Relaxed structures from a DFT study of Ti on Si's site at the coherent twin boundary on (111) in SiC (F-43m)

They can include metastable forms and reference structures, such as a clean host or a free molecule. Learned potentials proposed many of the starting structures, and made any amorphous part.

A guest at one site (C168Si167Ti), relaxed in r2SCAN:
336
Lattice="9.2414 -5.3355 0 0 10.671 0 0 0 35.2273" pbc="T T T"
C 4.617 -2.665 1.871
C 7.7 -2.667 1.873
C 0 0.001 1.874
C 3.081 0.001 1.873
C 6.161 0.001 1.876
C 1.541 2.668 1.873
C 4.624 2.67 1.871
C 7.702 2.668 1.873
C 0 5.332 1.871
C 3.08 5.336 1.876
C 6.161 5.337 1.873
C 1.54 8.003 1.873
Si 6.156 -3.554 2.495
Si 1.541 -0.889 2.5
Si 4.619 -0.888 2.502
Si 7.701 -0.89 2.502
Si 0 1.78 2.5
Si 3.085 1.782 2.495
Si 6.162 1.78 2.502
Si 1.54 4.445 2.502
Si 4.622 4.448 2.502
Si 7.701 4.446 2.5
Si 0 7.109 2.495
Si 3.079 7.115 2.502
C 6.151 -3.551 4.376
C 1.54 -0.889 4.389
C 4.618 -0.887 4.391
C 7.701 -0.892 4.391
C 0 1.779 4.389
C 3.09 1.785 4.376
C 6.164 1.78 4.391
C 1.541 4.444 4.391
C 4.623 4.449 4.391
C 7.701 4.447 4.389
C 0 7.103 4.376
C 3.078 7.116 4.391
Si 7.689 -4.439 5.003
Si 3.079 -1.777 5.02
Si 6.157 -1.776 5.018
Si 1.552 0.897 5.003
Si 4.624 0.892 5.018
Si 7.701 0.886 5.018
Si 0 3.556 5.02
Si 3.084 3.559 5.018
Si 6.162 3.558 5.02
Si 1.54 6.221 5.018
Si 4.617 6.228 5.018
Si 0 8.879 5.003
C 7.608 -4.392 6.871
C 3.08 -1.778 6.909
C 6.15 -1.766 6.907
C 1.633 0.943 6.871
C 4.636 0.893 6.907
C 7.696 0.875 6.907
C 0 3.557 6.909
C 3.091 3.569 6.907
C 6.162 3.558 6.909
C 1.545 6.21 6.907
C 4.605 6.229 6.907
C 0 8.786 6.871
Si 4.619 -2.666 7.541
Si 7.687 -2.651 7.54
Ti 0 0.001 7.544
Si 3.101 0.005 7.54
Si 6.161 0.001 7.542
Si 7.694 2.648 7.54
Si 1.554 2.684 7.54
Si 4.622 2.669 7.541
Si 0 5.334 7.541
Si 3.08 5.336 7.542
Si 6.14 5.34 7.54
Si 1.547 7.984 7.54
C 4.62 -2.667 9.436
C 7.698 -2.665 9.437
C 3.084 0.002 9.437
C 6.161 0.001 9.437
C 1.543 2.67 9.437
C 4.621 2.669 9.436
C 7.701 2.664 9.437
C 0 5.336 9.436
C 3.08 5.336 9.437
C 6.157 5.338 9.437
C 1.54 8 9.437
C 0 0.001 9.539
Si 7.689 -4.439 10.079
Si 3.081 -1.778 10.062
Si 6.158 -1.776 10.065
Si 1.552 0.896 10.079
Si 4.623 0.891 10.065
Si 7.701 0.887 10.065
Si 0 3.558 10.062
Si 3.083 3.559 10.065
Si 6.161 3.557 10.062
Si 1.54 6.222 10.065
Si 4.618 6.227 10.065
Si 0 8.88 10.079
C 3.08 -1.778 11.95
C 0 3.557 11.95
C 6.162 3.558 11.95
C 7.693 -4.441 11.964
C 6.159 -1.777 11.952
C 1.548 0.895 11.964
C 4.622 0.891 11.952
C 7.702 0.888 11.952
C 3.082 3.558 11.952
C 1.54 6.223 11.952
C 4.619 6.227 11.952
C 0 8.884 11.964
Si 6.156 -3.554 12.586
Si 1.541 -0.889 12.583
Si 4.62 -0.888 12.58
Si 7.701 -0.89 12.58
Si 0 1.78 12.583
Si 3.085 1.782 12.586
Si 6.162 1.779 12.58
Si 1.541 4.445 12.58
Si 4.622 4.448 12.58
Si 7.701 4.446 12.583
Si 0 7.109 12.586
Si 3.079 7.115 12.58
C 6.158 -3.555 14.472
C 1.541 -0.889 14.469
C 4.62 -0.888 14.467
C 7.701 -0.89 14.467
C 0 1.779 14.469
C 3.083 1.781 14.472
C 6.162 1.779 14.467
C 1.54 4.446 14.467
C 4.621 4.447 14.467
C 7.701 4.447 14.469
C 0 7.111 14.472
C 3.08 7.115 14.467
Si 4.619 -2.666 15.097
Si 7.7 -2.667 15.096
Si 0 0.001 15.096
Si 3.081 0.001 15.096
Si 6.161 0.001 15.094
Si 1.541 2.668 15.096
Si 4.622 2.669 15.097
Si 7.701 2.668 15.096
Si 0 5.334 15.097
Si 3.08 5.336 15.094
Si 6.161 5.337 15.096
Si 1.54 8.003 15.096
C 4.62 -2.667 16.983
C 7.701 -2.667 16.983
C 0 0.001 16.982
C 3.081 0.001 16.983
C 6.161 0.001 16.981
C 1.54 2.668 16.983
C 4.622 2.669 16.983
C 7.701 2.668 16.983
C 0 5.335 16.983
C 3.08 5.336 16.981
C 6.161 5.336 16.983
C 1.54 8.004 16.983
Si 7.701 -4.446 17.61
Si 3.08 -1.778 17.61
Si 6.161 -1.778 17.609
Si 1.54 0.89 17.61
Si 4.621 0.89 17.609
Si 7.701 0.889 17.609
Si 0 3.557 17.61
Si 3.081 3.558 17.609
Si 6.161 3.558 17.61
Si 1.54 6.225 17.609
Si 4.62 6.225 17.609
Si 0 8.893 17.61
C 7.701 -4.446 19.496
C 3.08 -1.778 19.497
C 6.161 -1.778 19.496
C 1.54 0.89 19.496
C 4.621 0.89 19.496
C 7.701 0.89 19.496
C 0 3.557 19.497
C 3.081 3.558 19.496
C 6.161 3.558 19.497
C 1.54 6.225 19.496
C 4.62 6.225 19.496
C 0 8.893 19.496
Si 6.161 -3.556 20.123
Si 1.54 -0.889 20.124
Si 4.621 -0.889 20.124
Si 7.701 -0.889 20.124
Si 0 1.779 20.124
Si 3.08 1.779 20.123
Si 6.161 1.779 20.124
Si 1.54 4.447 20.124
Si 4.621 4.447 20.124
Si 7.701 4.447 20.124
Si 0 7.114 20.123
Si 3.08 7.115 20.124
C 6.161 -3.556 22.01
C 1.54 -0.889 22.01
C 4.621 -0.889 22.01
C 7.701 -0.889 22.01
C 0 1.779 22.01
C 3.08 1.779 22.01
C 6.161 1.779 22.01
C 1.54 4.447 22.01
C 4.621 4.447 22.01
C 7.701 4.447 22.01
C 0 7.114 22.01
C 3.08 7.114 22.01
Si 4.621 -2.667 22.637
Si 7.701 -2.667 22.637
Si 0 0 22.637
Si 3.08 0.001 22.637
Si 6.161 0 22.637
Si 1.54 2.668 22.637
Si 4.621 2.668 22.637
Si 7.701 2.668 22.637
Si 0 5.336 22.637
Si 3.08 5.336 22.637
Si 6.161 5.336 22.637
Si 1.54 8.004 22.637
C 4.621 -2.667 24.523
C 7.701 -2.667 24.523
C 0 0 24.523
C 3.08 0.001 24.523
C 6.161 0 24.523
C 1.54 2.668 24.523
C 4.621 2.668 24.523
C 7.701 2.668 24.523
C 0 5.336 24.523
C 3.08 5.336 24.523
C 6.161 5.336 24.523
C 1.54 8.004 24.523
Si 7.701 -4.446 25.155
Si 3.08 -1.778 25.155
Si 6.161 -1.778 25.155
Si 1.54 0.89 25.155
Si 4.621 0.89 25.155
Si 7.701 0.89 25.155
Si 0 3.557 25.155
Si 3.08 3.557 25.155
Si 6.161 3.557 25.155
Si 1.54 6.225 25.155
Si 4.621 6.225 25.155
Si 0 8.893 25.155
C 7.701 -4.446 27.047
C 3.08 -1.778 27.047
C 6.161 -1.778 27.047
C 1.54 0.89 27.047
C 4.621 0.89 27.047
C 7.701 0.89 27.047
C 0 3.557 27.047
C 3.08 3.557 27.047
C 6.161 3.557 27.047
C 1.54 6.225 27.047
C 4.621 6.225 27.047
C 0 8.893 27.047
Si 4.621 -2.667 27.672
Si 7.701 -2.667 27.672
Si 0 0 27.672
Si 3.08 0.001 27.672
Si 6.161 0 27.672
Si 1.54 2.668 27.672
Si 4.621 2.668 27.672
Si 7.701 2.668 27.672
Si 0 5.336 27.672
Si 3.08 5.336 27.672
Si 6.161 5.336 27.672
Si 1.54 8.004 27.672
C 4.621 -2.667 29.558
C 7.701 -2.667 29.558
C 0 0 29.558
C 3.08 0.001 29.558
C 6.161 0 29.558
C 1.54 2.668 29.558
C 4.621 2.668 29.558
C 7.701 2.668 29.558
C 0 5.336 29.558
C 3.08 5.336 29.558
C 6.161 5.336 29.558
C 1.54 8.004 29.558
Si 6.161 -3.557 30.186
Si 1.54 -0.889 30.186
Si 4.621 -0.889 30.186
Si 7.701 -0.889 30.186
Si 0 1.779 30.186
Si 3.081 1.779 30.186
Si 6.161 1.779 30.186
Si 1.54 4.447 30.186
Si 4.621 4.447 30.186
Si 7.701 4.447 30.186
Si 0 7.114 30.186
Si 3.08 7.114 30.186
C 6.161 -3.556 32.073
C 1.54 -0.889 32.072
C 4.621 -0.889 32.072
C 7.701 -0.889 32.072
C 0 1.779 32.072
C 3.081 1.779 32.073
C 6.161 1.779 32.072
C 1.54 4.447 32.072
C 4.621 4.447 32.072
C 7.701 4.447 32.072
C 0 7.114 32.073
C 3.08 7.114 32.072
Si 7.701 -4.446 32.7
Si 3.08 -1.778 32.699
Si 6.161 -1.778 32.7
Si 1.54 0.89 32.7
Si 4.621 0.89 32.7
Si 7.701 0.89 32.7
Si 0 3.557 32.699
Si 3.081 3.558 32.7
Si 6.161 3.558 32.699
Si 1.54 6.225 32.7
Si 4.62 6.225 32.7
Si 0 8.893 32.7
C 7.701 -4.446 34.586
C 3.08 -1.777 34.585
C 6.161 -1.778 34.587
C 1.54 0.89 34.586
C 4.621 0.89 34.587
C 7.701 0.889 34.587
C 0 3.557 34.585
C 3.081 3.558 34.587
C 6.162 3.558 34.585
C 1.54 6.225 34.587
C 4.62 6.226 34.587
C 0 8.893 34.586
Si 4.619 -2.666 35.213
Si 7.701 -2.667 35.213
Si 0 0.001 35.214
Si 3.081 0.001 35.213
Si 6.161 0.001 35.215
Si 1.54 2.668 35.213
Si 4.622 2.669 35.213
Si 7.701 2.668 35.213
Si 0 5.334 35.213
Si 3.08 5.336 35.215
Si 6.161 5.336 35.213
Si 1.54 8.004 35.213

A guest at one site (C168Si167Ti), relaxed in r2SCAN:
336
Lattice="9.2414 -5.3355 0 0 10.671 0 0 0 35.2273" pbc="T T T"
C 4.62 -2.667 1.875
C 7.702 -2.668 1.877
C 0 0 1.877
C 3.08 0 1.877
C 6.16 0.001 1.875
C 1.54 2.668 1.877
C 4.62 2.668 1.877
C 7.701 2.668 1.875
C 0 5.335 1.875
C 3.08 5.335 1.875
C 6.161 5.336 1.875
C 1.54 8.004 1.877
Si 6.16 -3.556 2.502
Si 1.54 -0.888 2.505
Si 4.621 -0.889 2.503
Si 7.7 -0.889 2.502
Si 0.001 1.778 2.505
Si 3.079 1.778 2.505
Si 6.161 1.779 2.502
Si 1.54 4.447 2.503
Si 4.621 4.447 2.502
Si 7.701 4.447 2.503
Si 0 7.114 2.502
Si 3.08 7.114 2.502
C 6.159 -3.555 4.388
C 1.54 -0.888 4.394
C 4.62 -0.889 4.39
C 7.699 -0.888 4.388
C 0 1.778 4.394
C 3.08 1.778 4.394
C 6.162 1.78 4.388
C 1.54 4.447 4.39
C 4.622 4.447 4.388
C 7.701 4.447 4.39
C 0 7.112 4.388
C 3.08 7.112 4.388
Si 7.698 -4.445 5.015
Si 6.16 -1.778 5.018
Si 9.239 -1.776 5.015
Si 1.54 0.89 5.027
Si 4.624 0.891 5.015
Si 7.701 0.89 5.017
Si 3.083 3.56 5.015
Si 6.162 3.558 5.018
Si 1.54 6.224 5.018
Si 4.621 6.225 5.017
Si -0.001 8.889 5.015
Si 3.081 8.889 5.015
C 6.16 -1.778 6.906
C 9.235 -1.773 6.898
C 1.54 0.89 6.931
C 4.628 0.892 6.898
C 7.701 0.89 6.903
C 9.24 3.55 6.898
C 3.086 3.562 6.898
C 6.162 3.558 6.906
C 1.54 6.224 6.906
C 4.62 6.225 6.903
C 7.694 6.228 6.898
C 3.082 8.885 6.898
Si 7.7 -2.667 7.537
Si 3.103 -0.013 7.528
Si 6.165 0 7.54
Si 9.239 0.004 7.54
Si 1.54 2.695 7.528
Si 4.621 2.669 7.537
Si 7.699 2.665 7.54
Si 3.082 5.339 7.54
Si 6.157 5.336 7.54
Si 9.218 5.323 7.528
Si 1.54 8.003 7.537
Si 4.623 8 7.54
C 7.701 -2.668 9.431
C 3.19 -0.063 9.391
C 6.179 -0.002 9.434
C 9.234 0.018 9.434
C 4.62 2.668 9.431
C 7.689 2.654 9.434
C 1.54 2.795 9.391
C 6.142 5.333 9.434
C 9.131 5.273 9.391
C 3.087 5.353 9.434
C 1.54 8.004 9.431
C 4.632 7.989 9.434
Ti 1.54 0.89 10.007
Si 6.162 -1.779 10.06
Si 9.231 -1.756 10.06
Si 4.645 0.887 10.06
Si 7.701 0.89 10.064
Si 9.227 3.537 10.06
Si 3.091 3.58 10.06
Si 6.16 3.557 10.06
Si 1.54 6.227 10.06
Si 4.621 6.225 10.064
Si 7.676 6.223 10.06
Si 3.095 8.873 10.06
C 6.161 -1.778 11.948
C 9.239 -1.775 11.949
C 4.624 0.89 11.949
C 3.083 3.56 11.949
C 6.161 3.557 11.948
C 9.24 3.554 11.949
C 1.54 6.225 11.948
C 7.697 6.226 11.949
C 3.082 8.89 11.949
C 1.54 0.89 12.027
C 7.701 0.89 11.952
C 4.62 6.225 11.952
Si 6.159 -3.556 12.58
Si 9.235 -3.553 12.586
Si 4.621 -0.889 12.577
Si 7.699 -0.888 12.58
Si 3.086 1.782 12.586
Si 6.163 1.78 12.58
Si 1.54 4.447 12.577
Si 4.622 4.448 12.58
Si 7.701 4.446 12.577
Si 0 7.112 12.58
Si 3.08 7.112 12.58
Si 1.54 9.775 12.586
C 6.16 -3.555 14.467
C 9.234 -3.553 14.474
C 4.62 -0.889 14.465
C 7.699 -0.889 14.467
C 3.087 1.783 14.474
C 6.162 1.78 14.467
C 1.54 4.446 14.465
C 4.622 4.447 14.467
C 7.701 4.447 14.465
C 0 7.113 14.467
C 3.08 7.113 14.467
C 1.54 9.774 14.474
Si 4.619 -2.667 15.094
Si 7.697 -2.665 15.099
Si 0 0 15.095
Si 3.08 0 15.095
Si 6.16 0.001 15.094
Si 1.54 2.668 15.095
Si 4.624 2.67 15.099
Si 7.702 2.668 15.094
Si -0.001 5.335 15.094
Si 3.081 5.335 15.094
Si 6.162 5.337 15.094
Si 1.54 8 15.099
C 4.62 -2.667 16.981
C 7.699 -2.666 16.985
C 0 0 16.982
C 3.08 0 16.982
C 6.16 0.001 16.981
C 1.54 2.668 16.982
C 4.622 2.669 16.985
C 7.702 2.668 16.981
C 0 5.335 16.981
C 3.08 5.335 16.981
C 6.161 5.336 16.981
C 1.54 8.001 16.985
Si 7.701 -4.445 17.61
Si 3.08 -1.778 17.61
Si 6.159 -1.777 17.61
Si 1.54 0.89 17.609
Si 4.621 0.89 17.61
Si 7.701 0.89 17.609
Si -0.001 3.557 17.61
Si 3.081 3.557 17.61
Si 6.162 3.558 17.61
Si 1.54 6.224 17.61
Si 4.62 6.225 17.609
Si 0 8.893 17.61
C 7.701 -4.446 19.497
C 3.08 -1.778 19.497
C 6.16 -1.778 19.497
C 1.54 0.89 19.496
C 4.62 0.89 19.497
C 7.701 0.89 19.496
C 0 3.557 19.497
C 3.08 3.557 19.497
C 6.161 3.558 19.497
C 1.54 6.224 19.497
C 4.62 6.225 19.496
C 0 8.893 19.497
Si 6.161 -3.557 20.124
Si 1.54 -0.889 20.124
Si 4.62 -0.889 20.124
Si 7.701 -0.889 20.124
Si 0 1.779 20.124
Si 3.08 1.779 20.124
Si 6.161 1.779 20.124
Si 1.54 4.446 20.124
Si 4.621 4.447 20.124
Si 7.701 4.447 20.124
Si 0 7.114 20.124
Si 3.08 7.114 20.124
C 6.161 -3.557 22.011
C 1.54 -0.889 22.011
C 4.62 -0.889 22.011
C 7.701 -0.889 22.011
C 0 1.779 22.011
C 3.08 1.779 22.011
C 6.161 1.779 22.011
C 1.54 4.446 22.011
C 4.621 4.447 22.011
C 7.701 4.447 22.011
C 0 7.114 22.011
C 3.08 7.114 22.011
Si 4.62 -2.667 22.638
Si 7.701 -2.667 22.638
Si 0 0 22.638
Si 3.08 0 22.638
Si 6.161 0 22.638
Si 1.54 2.668 22.638
Si 4.621 2.668 22.638
Si 7.701 2.668 22.638
Si 0 5.336 22.638
Si 3.08 5.336 22.638
Si 6.161 5.336 22.638
Si 1.54 8.004 22.638
C 4.62 -2.667 24.524
C 7.701 -2.667 24.524
C 0 0 24.524
C 3.08 0 24.524
C 6.161 0 24.524
C 1.54 2.668 24.524
C 4.621 2.668 24.524
C 7.701 2.668 24.524
C 0 5.336 24.524
C 3.08 5.336 24.524
C 6.161 5.336 24.524
C 1.54 8.004 24.524
Si 7.701 -4.446 25.156
Si 3.08 -1.778 25.156
Si 6.161 -1.778 25.156
Si 1.54 0.89 25.156
Si 4.62 0.89 25.156
Si 7.701 0.89 25.156
Si 0 3.557 25.156
Si 3.08 3.557 25.156
Si 6.161 3.557 25.156
Si 1.54 6.225 25.156
Si 4.62 6.225 25.156
Si 0 8.893 25.156
C 7.701 -4.446 27.048
C 3.08 -1.778 27.048
C 6.161 -1.778 27.048
C 1.54 0.89 27.048
C 4.621 0.89 27.048
C 7.701 0.89 27.048
C 0 3.557 27.048
C 3.08 3.557 27.048
C 6.161 3.557 27.048
C 1.54 6.225 27.048
C 4.621 6.225 27.048
C 0 8.893 27.048
Si 4.621 -2.667 27.674
Si 7.701 -2.667 27.674
Si 0 0 27.674
Si 3.08 0 27.674
Si 6.161 0 27.674
Si 1.54 2.668 27.674
Si 4.621 2.668 27.674
Si 7.701 2.668 27.674
Si 0 5.336 27.674
Si 3.08 5.336 27.674
Si 6.161 5.336 27.674
Si 1.54 8.004 27.674
C 4.621 -2.667 29.56
C 7.701 -2.667 29.56
C 0 0 29.56
C 3.08 0 29.56
C 6.161 0 29.56
C 1.54 2.668 29.56
C 4.62 2.668 29.56
C 7.701 2.668 29.56
C 0 5.336 29.56
C 3.08 5.336 29.56
C 6.161 5.336 29.56
C 1.54 8.004 29.56
Si 6.161 -3.557 30.188
Si 1.54 -0.889 30.188
Si 4.621 -0.889 30.188
Si 7.701 -0.889 30.188
Si 0 1.779 30.188
Si 3.08 1.779 30.188
Si 6.161 1.779 30.188
Si 1.54 4.447 30.188
Si 4.62 4.447 30.188
Si 7.701 4.447 30.188
Si 0 7.114 30.188
Si 3.08 7.114 30.188
C 6.161 -3.557 32.075
C 1.54 -0.889 32.075
C 4.621 -0.889 32.075
C 7.701 -0.889 32.075
C 0 1.779 32.075
C 3.08 1.779 32.075
C 6.161 1.779 32.075
C 1.54 4.447 32.075
C 4.62 4.447 32.075
C 7.701 4.447 32.075
C 0 7.114 32.075
C 3.08 7.114 32.075
Si 7.701 -4.446 32.702
Si 3.08 -1.778 32.702
Si 6.161 -1.778 32.702
Si 1.54 0.89 32.702
Si 4.62 0.89 32.702
Si 7.701 0.89 32.702
Si 0 3.557 32.702
Si 3.08 3.557 32.702
Si 6.161 3.557 32.702
Si 1.54 6.225 32.702
Si 4.621 6.225 32.702
Si 0 8.893 32.702
C 7.701 -4.446 34.589
C 3.08 -1.778 34.589
C 6.161 -1.778 34.589
C 1.54 0.89 34.589
C 4.62 0.89 34.589
C 7.701 0.89 34.589
C 0 3.557 34.589
C 3.08 3.557 34.589
C 6.16 3.557 34.589
C 1.54 6.225 34.589
C 4.621 6.225 34.589
C 0 8.893 34.589
Si 4.62 -2.667 35.216
Si 7.701 -2.668 35.217
Si 0 0 35.217
Si 3.08 0 35.217
Si 6.161 0 35.216
Si 1.54 2.668 35.217
Si 4.62 2.668 35.217
Si 7.701 2.668 35.216
Si 0 5.336 35.216
Si 3.08 5.336 35.216
Si 6.161 5.336 35.216
Si 1.54 8.004 35.217

A guest at one site (C168Si167Ti), relaxed in r2SCAN:
336
Lattice="9.2414 -5.3355 0 0 10.671 0 0 0 35.2273" pbc="T T T"
C 4.618 -2.666 1.875
C 7.691 -2.662 1.86
C 0 0 1.872
C 3.081 0 1.872
C 6.159 0.002 1.875
C 1.54 2.669 1.872
C 4.631 2.674 1.86
C 7.704 2.669 1.875
C -0.001 5.333 1.875
C 3.081 5.333 1.875
C 6.163 5.338 1.875
C 1.54 7.992 1.86
Si 6.158 -3.554 2.502
Si 9.23 -3.55 2.486
Si 4.62 -0.888 2.504
Si 7.698 -0.887 2.502
Si 3.092 1.786 2.486
Si 6.164 1.781 2.502
Si 1.54 4.446 2.504
Si 4.624 4.448 2.502
Si 7.702 4.447 2.504
Si 0 7.111 2.502
Si 3.08 7.111 2.502
Si 1.54 9.769 2.486
C 9.15 -3.504 4.354
C 4.621 -0.889 4.393
C 7.691 -0.877 4.393
C 3.172 1.832 4.354
C 6.175 1.782 4.393
C 9.237 1.765 4.393
C 1.54 4.447 4.393
C 7.701 4.447 4.393
C 4.63 4.458 4.393
C 3.085 7.101 4.393
C 6.146 7.118 4.393
C 1.54 9.677 4.354
Si 6.16 -1.777 5.022
Si 9.23 -1.761 5.021
Ti 1.54 0.89 5.024
Si 4.641 0.892 5.021
Si 7.701 0.89 5.022
Si 9.233 3.539 5.021
Si 3.092 3.574 5.021
Si 6.162 3.558 5.022
Si 1.54 6.224 5.022
Si 4.621 6.225 5.022
Si 7.681 6.227 5.021
Si 3.089 8.875 5.021
C 7.699 -4.446 6.911
C 3.082 -1.779 6.911
C 6.161 -1.778 6.911
C 9.24 -1.776 6.911
C 4.623 0.89 6.911
C 7.701 0.89 6.911
C 3.081 3.56 6.911
C 6.16 3.557 6.911
C 9.24 3.556 6.911
C 1.54 6.226 6.911
C 4.621 6.225 6.911
C 1.54 0.89 7.027
Si 4.622 -2.669 7.545
Si 7.701 -2.667 7.545
Si 6.163 0 7.545
Si 4.62 2.668 7.545
Si 7.7 2.667 7.545
Si -0.001 5.338 7.545
Si 3.081 5.338 7.545
Si 6.159 5.336 7.545
Si 1.54 8.004 7.545
Si 3.091 -0.005 7.563
Si 1.54 2.68 7.563
Si 9.231 5.33 7.563
C 4.622 -2.668 9.438
C 7.702 -2.668 9.439
C 6.162 0 9.438
C 4.619 2.668 9.439
C 7.699 2.667 9.438
C 0 5.338 9.438
C 3.08 5.338 9.438
C 6.159 5.335 9.438
C 1.54 8.005 9.439
C 3.089 -0.005 9.453
C 1.54 2.679 9.453
C 9.232 5.331 9.453
Si 6.161 -1.778 10.065
Si 9.24 -1.774 10.07
Si 1.54 0.89 10.062
Si 4.624 0.889 10.07
Si 7.701 0.89 10.065
Si 3.082 3.561 10.07
Si 6.16 3.557 10.065
Si 9.239 3.554 10.07
Si 1.54 6.226 10.065
Si 4.62 6.225 10.065
Si 7.697 6.225 10.07
Si 3.083 8.89 10.07
C 7.699 -4.445 11.955
C 6.16 -1.778 11.952
C 9.239 -1.777 11.955
C 1.54 0.89 11.951
C 4.622 0.891 11.955
C 7.701 0.89 11.952
C 3.082 3.559 11.955
C 6.161 3.558 11.952
C 1.54 6.225 11.952
C 4.62 6.225 11.952
C 0 8.891 11.955
C 3.08 8.891 11.955
Si 6.16 -3.556 12.581
Si 1.54 -0.889 12.58
Si 4.621 -0.889 12.581
Si 7.7 -0.888 12.581
Si 0 1.779 12.58
Si 3.08 1.779 12.58
Si 6.162 1.78 12.581
Si 1.54 4.447 12.581
Si 4.621 4.447 12.581
Si 7.701 4.447 12.581
Si 0 7.113 12.581
Si 3.08 7.113 12.581
C 6.16 -3.556 14.467
C 1.54 -0.889 14.467
C 4.62 -0.889 14.467
C 7.7 -0.889 14.467
C 0 1.779 14.467
C 3.08 1.779 14.467
C 6.161 1.779 14.467
C 1.54 4.447 14.467
C 4.621 4.447 14.467
C 7.701 4.447 14.467
C 0 7.114 14.467
C 3.08 7.114 14.467
Si 4.62 -2.667 15.095
Si 7.701 -2.667 15.094
Si 0 0 15.094
Si 3.08 0 15.094
Si 6.16 0.001 15.095
Si 1.54 2.668 15.094
Si 4.621 2.668 15.094
Si 7.701 2.668 15.095
Si 0 5.336 15.095
Si 3.08 5.336 15.095
Si 6.161 5.336 15.095
Si 1.54 8.004 15.094
C 4.62 -2.667 16.981
C 7.701 -2.667 16.981
C 0 0 16.981
C 3.08 0 16.981
C 6.161 0 16.981
C 1.54 2.668 16.981
C 4.621 2.668 16.981
C 7.701 2.668 16.981
C 0 5.336 16.981
C 3.08 5.336 16.981
C 6.161 5.336 16.981
C 1.54 8.004 16.981
Si 7.701 -4.446 17.608
Si 3.08 -1.778 17.608
Si 6.161 -1.778 17.608
Si 1.54 0.89 17.608
Si 4.62 0.89 17.608
Si 7.701 0.89 17.608
Si 0 3.557 17.608
Si 3.08 3.557 17.608
Si 6.161 3.557 17.608
Si 1.54 6.225 17.608
Si 4.621 6.225 17.608
Si 0 8.893 17.608
C 7.701 -4.446 19.495
C 3.08 -1.778 19.495
C 6.161 -1.778 19.495
C 1.54 0.89 19.495
C 4.621 0.89 19.495
C 7.701 0.89 19.495
C 0 3.557 19.495
C 3.08 3.557 19.495
C 6.161 3.557 19.495
C 1.54 6.225 19.495
C 4.621 6.225 19.495
C 0 8.893 19.495
Si 6.161 -3.557 20.122
Si 1.54 -0.889 20.122
Si 4.621 -0.889 20.122
Si 7.701 -0.889 20.122
Si 0 1.779 20.122
Si 3.08 1.779 20.122
Si 6.161 1.779 20.122
Si 1.54 4.446 20.122
Si 4.621 4.446 20.122
Si 7.701 4.447 20.122
Si 0 7.114 20.122
Si 3.08 7.114 20.122
C 6.161 -3.557 22.008
C 1.54 -0.889 22.008
C 4.621 -0.889 22.008
C 7.701 -0.889 22.008
C 0 1.779 22.008
C 3.08 1.779 22.008
C 6.161 1.779 22.008
C 1.54 4.446 22.008
C 4.621 4.446 22.008
C 7.701 4.446 22.008
C 0 7.114 22.008
C 3.08 7.114 22.008
Si 4.621 -2.668 22.635
Si 7.701 -2.668 22.635
Si 0 0 22.635
Si 3.08 0 22.635
Si 6.161 0 22.635
Si 1.54 2.668 22.635
Si 4.621 2.668 22.635
Si 7.701 2.668 22.635
Si 0 5.336 22.635
Si 3.08 5.336 22.635
Si 6.161 5.336 22.635
Si 1.54 8.003 22.635
C 4.621 -2.668 24.521
C 7.701 -2.668 24.521
C 0 0 24.521
C 3.081 0 24.521
C 6.161 0 24.521
C 1.54 2.668 24.521
C 4.621 2.668 24.521
C 7.701 2.668 24.521
C 0 5.336 24.521
C 3.081 5.336 24.521
C 6.161 5.336 24.521
C 1.54 8.003 24.521
Si 7.701 -4.446 25.153
Si 3.081 -1.778 25.153
Si 6.161 -1.778 25.153
Si 1.54 0.889 25.153
Si 4.621 0.889 25.153
Si 7.701 0.889 25.153
Si 0 3.557 25.153
Si 3.081 3.557 25.153
Si 6.161 3.557 25.153
Si 1.54 6.225 25.153
Si 4.621 6.225 25.153
Si 0 8.893 25.153
C 7.701 -4.446 27.045
C 3.081 -1.778 27.045
C 6.161 -1.778 27.045
C 1.54 0.889 27.044
C 4.621 0.889 27.045
C 7.701 0.889 27.045
C 0 3.557 27.045
C 3.081 3.557 27.045
C 6.161 3.557 27.045
C 1.54 6.225 27.045
C 4.621 6.225 27.045
C 0 8.893 27.045
Si 4.621 -2.668 27.67
Si 7.701 -2.668 27.67
Si 0 0 27.67
Si 3.081 0 27.67
Si 6.161 0 27.67
Si 1.54 2.668 27.67
Si 4.621 2.668 27.67
Si 7.701 2.668 27.67
Si 0 5.336 27.67
Si 3.081 5.336 27.67
Si 6.161 5.336 27.67
Si 1.54 8.003 27.67
C 4.621 -2.668 29.556
C 7.701 -2.667 29.556
C 0 0 29.556
C 3.08 0 29.556
C 6.161 0 29.556
C 1.54 2.668 29.556
C 4.621 2.668 29.556
C 7.701 2.668 29.556
C 0 5.336 29.556
C 3.081 5.336 29.556
C 6.161 5.336 29.556
C 1.54 8.003 29.556
Si 6.161 -3.557 30.184
Si 1.54 -0.889 30.184
Si 4.621 -0.889 30.183
Si 7.701 -0.889 30.184
Si 0 1.779 30.184
Si 3.081 1.779 30.184
Si 6.161 1.779 30.184
Si 1.54 4.446 30.183
Si 4.621 4.447 30.184
Si 7.702 4.447 30.183
Si 0 7.114 30.184
Si 3.081 7.114 30.184
C 6.161 -3.556 32.071
C 1.54 -0.889 32.07
C 4.62 -0.888 32.069
C 7.701 -0.889 32.071
C 0 1.779 32.07
C 3.081 1.779 32.07
C 6.162 1.779 32.071
C 1.54 4.446 32.069
C 4.621 4.447 32.071
C 7.702 4.447 32.069
C 0 7.114 32.071
C 3.081 7.114 32.071
Si 7.701 -4.446 32.697
Si 3.081 -1.778 32.697
Si 6.159 -1.777 32.696
Si 1.54 0.89 32.698
Si 4.621 0.89 32.697
Si 7.701 0.89 32.699
Si 0 3.557 32.697
Si 3.081 3.557 32.697
Si 6.163 3.558 32.696
Si 1.54 6.223 32.696
Si 4.621 6.225 32.699
Si 0 8.893 32.697
C 7.701 -4.445 34.584
C 3.08 -1.779 34.584
C 6.157 -1.776 34.582
C 1.54 0.89 34.585
C 4.621 0.89 34.584
C 7.701 0.89 34.587
C -0.001 3.557 34.584
C 3.081 3.557 34.584
C 6.165 3.56 34.582
C 1.54 6.221 34.582
C 4.621 6.225 34.587
C 0.001 8.892 34.584
Si 4.619 -2.667 35.213
Si 7.697 -2.665 35.206
Si -0.001 0 35.211
Si 3.081 0 35.211
Si 6.16 0.001 35.213
Si 1.54 2.669 35.211
Si 4.626 2.671 35.206
Si 7.703 2.669 35.213
Si 0 5.335 35.213
Si 3.081 5.335 35.213
Si 6.162 5.337 35.213
Si 1.54 7.998 35.206
